Relaxed structures from a DFT study of a neutral Al atom on Ga's site in clean GaAs(111)B-2×2

They can include metastable forms and reference structures, such as a clean host or a free molecule. Learned potentials proposed many of the starting structures, and made any amorphous part.

A slab (AlAs72Ga59H18), relaxed in r2SCAN+rVV10 with the first 45 atoms held:
150
Lattice="13.834 0 0 6.917 11.9806 0 0 0 32.5" pbc="T T F"
H 12.394 0.087 6
H 0.795 1.204 6
H 7.562 2.704 6
H 5.477 4.08 6
H 7.712 5.197 6
H 14.479 6.697 6
H 12.394 8.073 6
H 14.628 9.191 6
H 7.562 10.691 6
As 0 0 6.51
As 6.917 3.994 6.51
As 13.834 7.987 6.51
H 6.917 0 7.4
H 3.458 1.997 7.4
H 10.375 1.997 7.4
H 13.834 3.994 7.4
H 3.459 5.99 7.4
H 10.376 5.99 7.4
H 6.917 7.987 7.4
H 10.376 9.984 7.4
H 17.293 9.984 7.4
Ga 0 0 8.97
Ga 6.917 0 8.97
Ga 3.458 1.997 8.97
Ga 10.375 1.997 8.97
Ga 6.917 3.994 8.97
Ga 13.834 3.994 8.97
Ga 3.459 5.99 8.97
Ga 10.376 5.99 8.97
Ga 6.917 7.987 8.97
Ga 13.834 7.987 8.97
Ga 10.376 9.984 8.97
Ga 17.293 9.984 8.97
As 2.306 0 9.785
As 9.223 0 9.785
As 5.764 1.997 9.785
As 12.681 1.997 9.785
As 2.306 3.994 9.785
As 9.223 3.994 9.785
As 5.764 5.99 9.785
As 12.681 5.99 9.785
As 9.223 7.987 9.785
As 16.14 7.987 9.785
As 5.764 9.984 9.785
As 12.681 9.984 9.785
Ga 2.281 0 12.242
Ga 9.214 0.001 12.204
Ga 5.782 2.012 12.23
Ga 12.698 1.983 12.23
Ga 9.198 3.994 12.242
Ga 16.132 3.994 12.204
Ga 5.782 5.976 12.23
Ga 12.698 6.005 12.23
Ga 9.214 7.987 12.204
Ga 16.115 7.987 12.242
Ga 5.781 10 12.23
Ga 12.698 9.969 12.23
As 4.616 0 13.015
As 11.52 0.001 13.012
As 4.604 3.994 13.012
As 11.532 3.994 13.017
As 4.616 7.987 13.015
As 11.52 7.987 13.012
As 8.073 1.987 13.069
As 14.99 2.007 13.067
As 8.073 6 13.069
As 14.99 5.98 13.067
As 8.073 9.974 13.067
As 14.99 9.994 13.067
Ga 11.528 0.002 15.433
Ga 4.613 3.994 15.433
Ga 11.528 7.986 15.433
Ga 4.622 0 15.481
Ga 8.066 1.99 15.518
Ga 14.983 2.005 15.515
Ga 11.537 3.994 15.483
Ga 8.066 5.997 15.518
Ga 14.983 5.983 15.516
Ga 4.622 7.987 15.481
Ga 8.066 9.976 15.516
Ga 14.983 9.992 15.515
As 13.809 0 16.286
As 3.475 2.015 16.277
As 10.391 1.98 16.282
As 6.892 3.993 16.291
As 3.475 5.972 16.277
As 10.392 6.008 16.281
As 13.809 7.987 16.286
As 10.392 9.966 16.277
As 17.309 10.002 16.277
As 6.913 0 16.363
As 13.83 3.993 16.363
As 6.913 7.987 16.363
Ga 13.776 0 18.724
Ga 3.491 2.045 18.717
Ga 10.405 1.955 18.723
Ga 6.865 3.994 18.729
Ga 3.491 5.943 18.718
Ga 10.405 6.033 18.723
Ga 13.776 7.987 18.724
Ga 10.408 9.937 18.718
Ga 17.325 10.031 18.717
Ga 6.914 0 18.833
Ga 13.832 3.994 18.833
Ga 6.914 7.987 18.833
As 2.306 0 19.313
As 9.224 3.994 19.341
As 16.14 7.987 19.313
As 9.237 -0.001 19.636
As 5.758 2.007 19.646
As 12.676 1.985 19.646
As 2.32 3.994 19.636
As 5.757 5.98 19.646
As 12.676 6.001 19.646
As 9.237 7.988 19.635
As 12.675 9.973 19.646
As 19.592 9.994 19.646
Ga 2.307 0.001 21.679
Al 9.224 3.994 21.723
Ga 16.141 7.988 21.678
Ga 12.595 1.83 22.13
Ga 5.664 2.154 22.13
Ga 2.495 3.994 22.123
Ga 5.662 5.833 22.13
Ga 12.596 6.157 22.13
Ga 9.411 7.996 22.123
Ga 12.587 9.821 22.13
Ga 19.505 10.147 22.13
Ga 16.328 11.972 22.123
As 1.201 1.921 22.687
As 8.104 2.054 22.685
As 11.463 3.994 22.688
As 8.103 5.934 22.686
As 15.036 6.067 22.686
As 18.356 7.99 22.69
As 15.03 9.905 22.687
As 8.113 10.063 22.686
As 11.439 11.978 22.69
As 11.527 0 23.305
As 4.61 3.993 23.305
As 11.527 7.986 23.305
As 1.59 1.242 25.005
As 8.505 2.751 25
As 10.657 3.994 25.002
As 8.505 5.236 25
As 15.425 6.744 25.005
As 17.573 7.988 25.007
As 15.422 9.228 25.005
As 8.504 10.74 25.005
As 10.655 11.978 25.007

A slab (AlAs72Ga59H18), relaxed in r2SCAN+rVV10 with the first 45 atoms held:
150
Lattice="13.834 0 0 6.917 11.9806 0 0 0 32.5" pbc="T T F"
H 12.394 0.087 6
H 0.795 1.204 6
H 7.562 2.704 6
H 5.477 4.08 6
H 7.712 5.197 6
H 14.479 6.697 6
H 12.394 8.073 6
H 14.628 9.191 6
H 7.562 10.691 6
As 0 0 6.51
As 6.917 3.994 6.51
As 13.834 7.987 6.51
H 6.917 0 7.4
H 3.458 1.997 7.4
H 10.375 1.997 7.4
H 13.834 3.994 7.4
H 3.459 5.99 7.4
H 10.376 5.99 7.4
H 6.917 7.987 7.4
H 10.376 9.984 7.4
H 17.293 9.984 7.4
Ga 0 0 8.97
Ga 6.917 0 8.97
Ga 3.458 1.997 8.97
Ga 10.375 1.997 8.97
Ga 6.917 3.994 8.97
Ga 13.834 3.994 8.97
Ga 3.459 5.99 8.97
Ga 10.376 5.99 8.97
Ga 6.917 7.987 8.97
Ga 13.834 7.987 8.97
Ga 10.376 9.984 8.97
Ga 17.293 9.984 8.97
As 2.306 0 9.785
As 9.223 0 9.785
As 5.764 1.997 9.785
As 12.681 1.997 9.785
As 2.306 3.994 9.785
As 9.223 3.994 9.785
As 5.764 5.99 9.785
As 12.681 5.99 9.785
As 9.223 7.987 9.785
As 16.14 7.987 9.785
As 5.764 9.984 9.785
As 12.681 9.984 9.785
Ga 2.281 0 12.242
Ga 9.214 0.001 12.204
Ga 5.781 2.012 12.23
Ga 12.699 1.983 12.23
Ga 9.198 3.994 12.242
Ga 16.131 3.994 12.204
Ga 5.782 5.976 12.23
Ga 12.699 6.006 12.23
Ga 9.214 7.987 12.204
Ga 16.115 7.987 12.242
Ga 5.781 9.999 12.23
Ga 12.698 9.97 12.23
As 4.615 0 13.016
As 11.52 0 13.012
As 4.604 3.994 13.012
As 11.532 3.994 13.016
As 4.615 7.987 13.016
As 11.521 7.987 13.012
As 8.073 1.987 13.068
As 14.99 2.007 13.068
As 8.073 6 13.068
As 14.99 5.98 13.068
As 8.073 9.974 13.068
As 14.99 9.994 13.068
Ga 11.529 0.001 15.433
Ga 4.612 3.994 15.433
Ga 11.529 7.987 15.433
Ga 4.621 0.001 15.482
Ga 8.066 1.99 15.517
Ga 14.983 2.005 15.516
Ga 11.538 3.994 15.482
Ga 8.066 5.998 15.516
Ga 14.983 5.983 15.517
Ga 4.621 7.987 15.482
Ga 8.066 9.977 15.516
Ga 14.983 9.992 15.516
As 13.809 0 16.287
As 3.475 2.015 16.279
As 10.392 1.979 16.278
As 6.891 3.994 16.288
As 3.475 5.972 16.279
As 10.392 6.008 16.278
As 13.809 7.987 16.287
As 10.392 9.966 16.278
As 17.309 10.002 16.278
As 6.913 0 16.363
As 13.83 3.993 16.363
As 6.913 7.987 16.363
Ga 13.776 0 18.725
Ga 3.491 2.045 18.721
Ga 10.407 1.951 18.72
Ga 6.857 3.995 18.726
Ga 3.493 5.943 18.72
Ga 10.408 6.038 18.719
Ga 13.776 7.987 18.726
Ga 10.407 9.937 18.719
Ga 17.325 10.032 18.719
Ga 6.914 0.001 18.833
Ga 13.833 3.993 18.833
Ga 6.914 7.986 18.832
As 2.307 0 19.315
As 9.223 3.995 19.316
As 16.141 7.987 19.316
As 9.237 0 19.637
As 5.759 2.007 19.649
As 12.676 1.986 19.647
As 2.32 3.994 19.639
As 12.676 6 19.647
As 9.237 7.987 19.636
As 12.676 9.973 19.647
As 19.593 9.994 19.646
As 5.759 5.98 19.656
Ga 2.307 0.001 21.681
Ga 9.227 3.993 21.682
Ga 16.138 7.99 21.682
Ga 9.412 0.001 22.124
Ga 12.59 1.834 22.13
Ga 5.672 2.163 22.136
Ga 2.497 3.996 22.129
Al 5.673 5.832 22.142
Ga 12.588 6.153 22.131
Ga 9.413 7.986 22.123
Ga 12.585 9.824 22.13
Ga 19.503 10.147 22.13
As 4.525 0.002 22.69
As 1.198 1.923 22.688
As 8.117 2.072 22.69
As 11.445 3.993 22.69
As 8.117 5.913 22.692
As 15.031 6.067 22.689
As 18.355 7.989 22.695
As 15.029 9.912 22.687
As 8.114 10.058 22.685
As 11.528 0.001 23.305
As 4.609 3.99 23.312
As 11.528 7.988 23.305
As 3.738 -0.001 25.006
As 1.588 1.241 25.004
As 8.515 2.748 25.007
As 10.665 3.989 25.007
As 8.516 5.231 25.008
As 15.415 6.751 25.007
As 17.565 7.994 25.01
As 15.415 9.235 25.005
As 8.505 10.738 25.003

A slab (AlAs72Ga59H18), relaxed in r2SCAN+rVV10 with the first 45 atoms held:
150
Lattice="13.834 0 0 6.917 11.9806 0 0 0 32.5" pbc="T T F"
H 12.394 0.087 6
H 0.795 1.204 6
H 7.562 2.704 6
H 5.477 4.08 6
H 7.712 5.197 6
H 14.479 6.697 6
H 12.394 8.073 6
H 14.628 9.191 6
H 7.562 10.691 6
As 0 0 6.51
As 6.917 3.994 6.51
As 13.834 7.987 6.51
H 6.917 0 7.4
H 3.458 1.997 7.4
H 10.375 1.997 7.4
H 13.834 3.994 7.4
H 3.459 5.99 7.4
H 10.376 5.99 7.4
H 6.917 7.987 7.4
H 10.376 9.984 7.4
H 17.293 9.984 7.4
Ga 0 0 8.97
Ga 6.917 0 8.97
Ga 3.458 1.997 8.97
Ga 10.375 1.997 8.97
Ga 6.917 3.994 8.97
Ga 13.834 3.994 8.97
Ga 3.459 5.99 8.97
Ga 10.376 5.99 8.97
Ga 6.917 7.987 8.97
Ga 13.834 7.987 8.97
Ga 10.376 9.984 8.97
Ga 17.293 9.984 8.97
As 2.306 0 9.785
As 9.223 0 9.785
As 5.764 1.997 9.785
As 12.681 1.997 9.785
As 2.306 3.994 9.785
As 9.223 3.994 9.785
As 5.764 5.99 9.785
As 12.681 5.99 9.785
As 9.223 7.987 9.785
As 16.14 7.987 9.785
As 5.764 9.984 9.785
As 12.681 9.984 9.785
Ga 2.281 0 12.242
Ga 9.215 0 12.204
Ga 5.781 2.012 12.23
Ga 12.699 1.982 12.23
Ga 9.198 3.994 12.242
Ga 16.131 3.994 12.204
Ga 5.781 5.976 12.23
Ga 12.698 6.006 12.23
Ga 9.215 7.988 12.204
Ga 16.115 7.987 12.242
Ga 5.781 9.999 12.23
Ga 12.699 9.97 12.23
As 4.615 0 13.016
As 11.521 0 13.012
As 4.603 3.994 13.011
As 11.533 3.994 13.016
As 4.615 7.987 13.016
As 11.521 7.987 13.012
As 8.073 1.986 13.067
As 14.99 2.006 13.068
As 8.073 6.001 13.067
As 14.99 5.981 13.068
As 8.073 9.974 13.068
As 14.99 9.994 13.068
Ga 11.529 0 15.433
Ga 4.613 3.994 15.431
Ga 11.529 7.987 15.433
Ga 4.621 0 15.482
Ga 8.066 1.99 15.515
Ga 14.983 2.004 15.516
Ga 11.539 3.994 15.482
Ga 8.066 5.997 15.514
Ga 14.983 5.983 15.516
Ga 4.621 7.987 15.482
Ga 8.065 9.976 15.517
Ga 14.983 9.992 15.517
As 13.809 0 16.288
As 3.475 2.015 16.279
As 10.392 1.979 16.279
As 6.891 3.993 16.29
As 3.475 5.972 16.279
As 10.392 6.008 16.278
As 13.809 7.987 16.288
As 10.391 9.966 16.279
As 17.309 10.002 16.279
As 6.912 0 16.364
As 13.83 3.993 16.363
As 6.913 7.986 16.364
Ga 13.776 0 18.726
Ga 10.412 1.949 18.72
Ga 3.49 2.043 18.721
Al 6.861 3.994 18.731
Ga 3.49 5.945 18.721
Ga 10.412 6.039 18.72
Ga 13.777 7.988 18.726
Ga 10.408 9.937 18.72
Ga 17.325 10.032 18.72
Ga 13.832 3.993 18.834
Ga 6.913 7.989 18.835
Ga 13.83 11.979 18.835
As 2.306 -0.001 19.317
As 9.228 3.994 19.311
As 16.14 7.988 19.317
As 9.237 0 19.638
As 12.678 1.985 19.649
As 2.32 3.993 19.639
As 12.678 6.001 19.648
As 9.237 7.987 19.638
As 12.675 9.972 19.649
As 19.593 9.995 19.648
As 5.758 2.005 19.651
As 5.757 5.981 19.652
Ga 2.306 0.002 21.683
Ga 9.224 3.995 21.679
Ga 16.14 7.988 21.683
Ga 9.411 0 22.125
Ga 12.586 1.834 22.133
Ga 5.668 2.156 22.136
Ga 2.493 3.994 22.127
Ga 5.666 5.832 22.136
Ga 12.587 6.153 22.132
Ga 9.41 7.987 22.125
Ga 12.585 9.822 22.133
Ga 19.505 10.147 22.133
As 1.195 1.922 22.69
As 8.114 2.072 22.687
As 11.441 3.994 22.69
As 8.112 5.916 22.687
As 15.031 6.066 22.689
As 18.356 7.989 22.695
As 15.029 9.91 22.688
As 8.114 10.059 22.688
As 11.439 11.979 22.695
As 11.526 0 23.307
As 4.609 3.993 23.308
As 11.526 7.986 23.307
As 1.586 1.241 25.008
As 8.505 2.753 25.005
As 10.655 3.995 25.007
As 8.505 5.236 25.004
As 15.421 6.747 25.007
As 17.57 7.99 25.011
As 15.42 9.23 25.007
As 8.502 10.738 25.007
As 10.653 11.978 25.012

A slab (AlAs72Ga59H18), relaxed in r2SCAN+rVV10 with the first 45 atoms held:
150
Lattice="13.834 0 0 6.917 11.9806 0 0 0 32.5" pbc="T T F"
H 12.394 0.087 6
H 0.795 1.204 6
H 7.562 2.704 6
H 5.477 4.08 6
H 7.712 5.197 6
H 14.479 6.697 6
H 12.394 8.073 6
H 14.628 9.191 6
H 7.562 10.691 6
As 0 0 6.51
As 6.917 3.994 6.51
As 13.834 7.987 6.51
H 6.917 0 7.4
H 3.458 1.997 7.4
H 10.375 1.997 7.4
H 13.834 3.994 7.4
H 3.459 5.99 7.4
H 10.376 5.99 7.4
H 6.917 7.987 7.4
H 10.376 9.984 7.4
H 17.293 9.984 7.4
Ga 0 0 8.97
Ga 6.917 0 8.97
Ga 3.458 1.997 8.97
Ga 10.375 1.997 8.97
Ga 6.917 3.994 8.97
Ga 13.834 3.994 8.97
Ga 3.459 5.99 8.97
Ga 10.376 5.99 8.97
Ga 6.917 7.987 8.97
Ga 13.834 7.987 8.97
Ga 10.376 9.984 8.97
Ga 17.293 9.984 8.97
As 2.306 0 9.785
As 9.223 0 9.785
As 5.764 1.997 9.785
As 12.681 1.997 9.785
As 2.306 3.994 9.785
As 9.223 3.994 9.785
As 5.764 5.99 9.785
As 12.681 5.99 9.785
As 9.223 7.987 9.785
As 16.14 7.987 9.785
As 5.764 9.984 9.785
As 12.681 9.984 9.785
Ga 2.281 0.001 12.242
Ga 9.214 0 12.204
Ga 5.781 2.012 12.23
Ga 12.699 1.982 12.23
Ga 9.198 3.993 12.242
Ga 16.131 3.994 12.204
Ga 5.781 5.976 12.23
Ga 12.698 6.006 12.23
Ga 9.215 7.987 12.204
Ga 16.115 7.987 12.242
Ga 5.781 9.999 12.23
Ga 12.699 9.97 12.23
As 4.616 0 13.016
As 11.52 0 13.012
As 4.603 3.994 13.012
As 11.533 3.994 13.016
As 4.615 7.987 13.015
As 11.521 7.987 13.012
As 8.073 1.987 13.068
As 14.99 2.007 13.068
As 8.073 6 13.067
As 14.99 5.98 13.068
As 8.073 9.975 13.067
As 14.99 9.994 13.068
Ga 11.529 0.001 15.433
Ga 4.612 3.993 15.433
Ga 11.529 7.987 15.433
Ga 4.621 0 15.482
Ga 8.066 1.99 15.517
Ga 14.983 2.004 15.516
Ga 11.538 3.994 15.482
Ga 8.066 5.998 15.514
Ga 14.983 5.983 15.517
Ga 4.621 7.987 15.48
Ga 8.066 9.976 15.514
Ga 14.983 9.992 15.517
As 13.808 0 16.288
As 3.475 2.014 16.279
As 10.392 1.979 16.279
As 6.891 3.994 16.288
As 3.475 5.972 16.279
As 10.392 6.008 16.279
As 13.809 7.987 16.288
As 10.391 9.966 16.279
As 17.309 10.002 16.279
As 6.912 0 16.364
As 13.83 3.993 16.364
As 6.912 7.987 16.364
Ga 13.775 0.002 18.727
Ga 3.491 2.044 18.72
Ga 10.408 1.95 18.72
Ga 6.857 3.992 18.727
Ga 3.49 5.941 18.72
Ga 10.41 6.038 18.72
Ga 13.776 7.987 18.726
Ga 10.41 9.937 18.721
Ga 17.324 10.034 18.72
Ga 6.915 0 18.834
Ga 13.832 3.993 18.834
Al 6.915 7.987 18.835
As 2.306 0 19.316
As 9.223 3.994 19.316
As 16.141 7.987 19.316
As 9.236 0.001 19.638
As 5.758 2.006 19.648
As 12.675 1.987 19.649
As 2.319 3.993 19.638
As 5.758 5.979 19.65
As 12.677 6 19.648
As 9.238 7.987 19.639
As 12.677 9.974 19.649
As 19.592 9.995 19.649
Ga 2.306 0.001 21.682
Ga 9.224 3.995 21.681
Ga 16.141 7.988 21.681
Ga 9.411 0 22.126
Ga 12.587 1.835 22.134
Ga 5.671 2.16 22.133
Ga 2.495 3.994 22.126
Ga 5.668 5.826 22.133
Ga 12.588 6.153 22.133
Ga 9.415 7.987 22.126
Ga 12.586 9.822 22.133
Ga 19.504 10.149 22.133
As 4.524 0.001 22.691
As 1.196 1.923 22.688
As 8.115 2.072 22.688
As 11.442 3.994 22.691
As 8.113 5.916 22.688
As 15.032 6.066 22.687
As 18.359 7.987 22.691
As 15.03 9.909 22.688
As 8.115 10.059 22.688
As 11.526 0.001 23.31
As 4.609 3.992 23.31
As 11.528 7.987 23.31
As 3.738 0 25.008
As 1.588 1.242 25.006
As 8.506 2.753 25.006
As 10.656 3.994 25.008
As 8.506 5.236 25.005
As 15.423 6.745 25.006
As 17.573 7.987 25.008
As 15.423 9.229 25.006
As 8.506 10.739 25.006

A slab (AlAs72Ga59H18), relaxed in r2SCAN+rVV10 with the first 45 atoms held:
150
Lattice="13.834 0 0 6.917 11.9806 0 0 0 32.5" pbc="T T F"
H 12.394 0.087 6
H 0.795 1.204 6
H 7.562 2.704 6
H 5.477 4.08 6
H 7.712 5.197 6
H 14.479 6.697 6
H 12.394 8.073 6
H 14.628 9.191 6
H 7.562 10.691 6
As 0 0 6.51
As 6.917 3.994 6.51
As 13.834 7.987 6.51
H 6.917 0 7.4
H 3.458 1.997 7.4
H 10.375 1.997 7.4
H 13.834 3.994 7.4
H 3.459 5.99 7.4
H 10.376 5.99 7.4
H 6.917 7.987 7.4
H 10.376 9.984 7.4
H 17.293 9.984 7.4
Ga 0 0 8.97
Ga 6.917 0 8.97
Ga 3.458 1.997 8.97
Ga 10.375 1.997 8.97
Ga 6.917 3.994 8.97
Ga 13.834 3.994 8.97
Ga 3.459 5.99 8.97
Ga 10.376 5.99 8.97
Ga 6.917 7.987 8.97
Ga 13.834 7.987 8.97
Ga 10.376 9.984 8.97
Ga 17.293 9.984 8.97
As 2.306 0 9.785
As 9.223 0 9.785
As 5.764 1.997 9.785
As 12.681 1.997 9.785
As 2.306 3.994 9.785
As 9.223 3.994 9.785
As 5.764 5.99 9.785
As 12.681 5.99 9.785
As 9.223 7.987 9.785
As 16.14 7.987 9.785
As 5.764 9.984 9.785
As 12.681 9.984 9.785
Ga 2.281 0 12.242
Ga 9.214 0.001 12.204
Ga 5.781 2.012 12.23
Ga 12.698 1.983 12.23
Ga 9.198 3.994 12.241
Ga 16.132 3.994 12.204
Ga 5.782 5.976 12.229
Ga 12.699 6.006 12.23
Ga 9.214 7.987 12.203
Ga 16.115 7.987 12.242
Ga 5.781 9.999 12.23
Ga 12.698 9.969 12.23
As 4.615 0 13.016
As 11.52 0 13.012
As 4.604 3.994 13.013
As 11.532 3.994 13.017
As 4.616 7.987 13.017
As 11.52 7.987 13.013
As 8.073 1.987 13.069
As 14.99 2.006 13.068
As 8.073 6 13.068
As 14.99 5.98 13.068
As 8.073 9.974 13.069
As 14.99 9.994 13.068
Ga 11.529 0.001 15.433
Ga 4.61 3.991 15.435
Ga 11.532 7.987 15.435
Ga 4.621 0 15.483
Ga 8.064 1.987 15.518
Ga 14.983 2.004 15.516
Ga 11.541 3.994 15.483
Al 8.066 5.998 15.517
Ga 14.983 5.983 15.517
Ga 4.62 7.989 15.484
Ga 8.065 9.979 15.518
Ga 14.983 9.992 15.516
As 13.808 0.001 16.289
As 3.473 2.013 16.279
As 10.391 1.979 16.279
As 6.891 3.992 16.289
As 3.475 5.972 16.279
As 10.393 6.008 16.28
As 13.811 7.988 16.289
As 10.392 9.966 16.279
As 17.308 10.003 16.279
As 13.831 3.993 16.364
As 6.912 7.988 16.366
As 13.829 11.979 16.364
Ga 13.776 0 18.727
Ga 10.408 1.95 18.721
Ga 3.49 2.045 18.721
Ga 6.858 3.992 18.728
Ga 3.491 5.943 18.72
Ga 10.41 6.038 18.722
Ga 13.776 7.988 18.727
Ga 10.408 9.937 18.72
Ga 17.324 10.032 18.721
Ga 6.915 0 18.834
Ga 13.831 3.993 18.834
Ga 6.913 7.99 18.836
As 2.306 0 19.317
As 9.223 3.994 19.317
As 16.141 7.987 19.317
As 9.237 0 19.639
As 12.675 1.986 19.65
As 2.32 3.994 19.639
As 5.759 5.98 19.649
As 12.677 6.001 19.65
As 9.237 7.987 19.639
As 12.676 9.973 19.649
As 5.758 2.006 19.65
As 19.592 9.996 19.651
Ga 2.306 0.001 21.683
Ga 9.224 3.994 21.683
Ga 16.14 7.988 21.682
Ga 9.411 0 22.127
Ga 12.587 1.835 22.134
Ga 5.671 2.159 22.134
Ga 2.494 3.994 22.126
Ga 5.669 5.829 22.133
Ga 12.588 6.153 22.134
Ga 9.411 7.987 22.126
Ga 12.586 9.822 22.134
Ga 19.505 10.147 22.135
As 4.524 0 22.692
As 1.196 1.923 22.689
As 8.115 2.072 22.689
As 11.442 3.994 22.692
As 8.113 5.916 22.689
As 15.032 6.066 22.689
As 18.358 7.988 22.692
As 15.03 9.909 22.689
As 8.114 10.059 22.689
As 11.527 0 23.309
As 4.61 3.994 23.308
As 11.527 7.987 23.307
As 3.738 0 25.01
As 1.588 1.242 25.007
As 8.506 2.753 25.007
As 10.656 3.995 25.01
As 8.505 5.236 25.007
As 15.423 6.745 25.007
As 17.573 7.987 25.009
As 15.423 9.229 25.007
As 8.505 10.739 25.007

A slab (AlAs72Ga59H18), relaxed in r2SCAN+rVV10 with the first 45 atoms held:
150
Lattice="13.834 0 0 6.917 11.9806 0 0 0 32.5" pbc="T T F"
H 12.394 0.087 6
H 0.795 1.204 6
H 7.562 2.704 6
H 5.477 4.08 6
H 7.712 5.197 6
H 14.479 6.697 6
H 12.394 8.073 6
H 14.628 9.191 6
H 7.562 10.691 6
As 0 0 6.51
As 6.917 3.994 6.51
As 13.834 7.987 6.51
H 6.917 0 7.4
H 3.458 1.997 7.4
H 10.375 1.997 7.4
H 13.834 3.994 7.4
H 3.459 5.99 7.4
H 10.376 5.99 7.4
H 6.917 7.987 7.4
H 10.376 9.984 7.4
H 17.293 9.984 7.4
Ga 0 0 8.97
Ga 6.917 0 8.97
Ga 3.458 1.997 8.97
Ga 10.375 1.997 8.97
Ga 6.917 3.994 8.97
Ga 13.834 3.994 8.97
Ga 3.459 5.99 8.97
Ga 10.376 5.99 8.97
Ga 6.917 7.987 8.97
Ga 13.834 7.987 8.97
Ga 10.376 9.984 8.97
Ga 17.293 9.984 8.97
As 2.306 0 9.785
As 9.223 0 9.785
As 5.764 1.997 9.785
As 12.681 1.997 9.785
As 2.306 3.994 9.785
As 9.223 3.994 9.785
As 5.764 5.99 9.785
As 12.681 5.99 9.785
As 9.223 7.987 9.785
As 16.14 7.987 9.785
As 5.764 9.984 9.785
As 12.681 9.984 9.785
Ga 2.281 0 12.242
Ga 9.214 0.001 12.204
Ga 5.781 2.013 12.229
Ga 12.699 1.982 12.23
Ga 9.198 3.994 12.242
Ga 16.132 3.994 12.203
Ga 5.781 5.975 12.229
Ga 12.698 6.006 12.23
Ga 9.214 7.987 12.204
Ga 16.115 7.987 12.242
Ga 5.781 9.999 12.23
Ga 12.698 9.97 12.23
As 4.615 0 13.016
As 11.521 0 13.013
As 4.604 3.994 13.014
As 11.533 3.994 13.016
As 4.615 7.987 13.016
As 11.521 7.987 13.012
As 8.073 1.987 13.068
As 14.99 2.006 13.068
As 8.073 6 13.068
As 14.99 5.981 13.068
As 8.073 9.974 13.068
As 14.99 9.994 13.068
Ga 11.529 0 15.433
Al 4.612 3.994 15.439
Ga 11.529 7.987 15.433
Ga 8.069 1.989 15.517
Ga 14.981 2.002 15.517
Ga 11.539 3.994 15.483
Ga 8.069 5.999 15.517
Ga 14.981 5.985 15.517
Ga 4.62 7.99 15.483
Ga 8.066 9.976 15.517
Ga 14.983 9.992 15.517
Ga 11.537 11.978 15.483
As 3.473 2.011 16.279
As 10.393 1.979 16.28
As 6.895 3.993 16.288
As 3.473 5.976 16.279
As 10.394 6.008 16.28
As 13.807 7.988 16.289
As 10.391 9.964 16.28
As 17.308 10.003 16.28
As 20.724 11.979 16.289
As 6.913 0 16.364
As 13.83 3.993 16.364
As 6.913 7.987 16.364
Ga 13.775 0 18.728
Ga 10.408 1.95 18.722
Ga 3.489 2.041 18.721
Ga 6.862 3.994 18.728
Ga 3.489 5.947 18.721
Ga 10.408 6.038 18.721
Ga 13.776 7.987 18.728
Ga 10.408 9.937 18.721
Ga 17.325 10.032 18.721
Ga 6.915 0 18.834
Ga 13.831 3.993 18.834
Ga 6.915 7.987 18.834
As 9.225 3.994 19.319
As 16.14 7.989 19.319
As 9.223 11.979 19.319
As 9.237 0 19.639
As 5.759 2.007 19.648
As 2.32 3.994 19.637
As 5.759 5.98 19.648
As 12.676 6 19.65
As 9.237 7.987 19.639
As 12.676 9.973 19.65
As 19.593 9.994 19.649
As 12.676 1.986 19.65
Ga 2.306 0 21.684
Ga 9.225 3.995 21.684
Ga 16.14 7.989 21.684
Ga 9.411 0 22.127
Ga 12.587 1.835 22.135
Ga 5.672 2.16 22.132
Ga 2.494 3.994 22.125
Ga 5.67 5.829 22.132
Ga 12.588 6.153 22.134
Ga 9.411 7.987 22.127
Ga 12.586 9.822 22.134
Ga 19.505 10.146 22.134
As 4.524 0.001 22.692
As 1.197 1.923 22.689
As 8.115 2.072 22.689
As 11.442 3.994 22.694
As 8.113 5.916 22.689
As 15.032 6.066 22.689
As 18.358 7.987 22.692
As 15.03 9.91 22.691
As 8.114 10.059 22.691
As 11.527 -0.001 23.308
As 4.61 3.993 23.306
As 11.527 7.987 23.308
As 3.739 0.001 25.01
As 1.589 1.243 25.008
As 8.505 2.753 25.008
As 10.655 3.995 25.011
As 8.505 5.236 25.007
As 15.424 6.744 25.007
As 17.574 7.986 25.01
As 15.424 9.228 25.009
As 8.506 10.74 25.009
